Relaxed point defects in NaYTe2 (R-3m)

Each is one defect in a periodic cell, named by the atoms that it adds and removes. Nearby atoms may have rearranged, and its site needn't be the most stable one. Unless it was free, the lattice is the bulk crystal's, which may come from another functional.

One Te vacancy (Na16Te31Y16), relaxed in r2SCAN+rVV10:
63
Lattice="8.8038 -5.0829 -7.4243 0 10.1658 -7.4243 17.6076 10.1658 -7.4243" pbc="T T T"
Te 22.033 12.721 -20.296
Y 22.016 10.181 -18.56
Y 19.825 13.976 -18.56
Y 17.608 10.166 -18.546
Te 19.813 11.439 -16.803
Te 24.232 11.476 -16.811
Te 22.054 15.248 -16.811
Na 15.404 8.894 -14.843
Na 19.811 8.894 -14.843
Na 17.608 12.71 -14.843
Te 8.804 2.532 -12.902
Te 17.608 2.534 -12.883
Te 13.182 2.555 -12.872
Te 6.595 6.358 -12.902
Te 11.013 6.358 -12.902
Te 15.406 6.351 -12.882
Te 19.809 6.351 -12.882
Te 8.804 10.139 -12.872
Te 13.203 10.166 -12.882
Te 17.608 10.166 -12.882
Te 10.999 13.981 -12.883
Te 15.405 13.98 -12.882
Y 8.804 0.005 -11.139
Y 13.199 0.015 -11.136
Y 6.664 3.848 -11.145
Y 10.943 3.848 -11.145
Y 15.39 3.81 -11.136
Y 4.407 7.622 -11.139
Y 8.804 7.554 -11.145
Y 13.201 7.622 -11.139
Y 17.608 7.621 -11.132
Y 6.613 11.423 -11.136
Y 10.995 11.423 -11.136
Y 15.404 11.438 -11.132
Te 10.983 1.31 -9.386
Te 15.402 1.273 -9.379
Te 13.161 5.082 -9.386
Te 17.608 5.076 -9.389
Te 6.626 8.857 -9.386
Te 10.982 8.857 -9.386
Te 15.403 8.893 -9.388
Te 19.812 8.893 -9.388
Te 8.804 12.702 -9.379
Te 13.2 12.711 -9.389
Te 17.608 12.711 -9.388
Na 8.804 2.612 -7.468
Na 6.664 6.318 -7.468
Na 10.943 6.318 -7.468
Na 6.606 -1.252 -7.431
Na 11.002 -1.252 -7.431
Na 4.407 2.544 -7.419
Na 13.201 2.544 -7.419
Na 2.219 6.347 -7.431
Na 15.389 6.347 -7.431
Na 4.417 10.154 -7.431
Na 8.804 10.16 -7.419
Na 13.191 10.154 -7.431
Na 17.608 10.166 -7.427
Te 4.405 0.001 -5.458
Te 2.203 3.814 -5.458
Te 6.609 3.816 -5.459
Y 2.204 1.272 -3.708
Te 4.408 2.545 -1.965
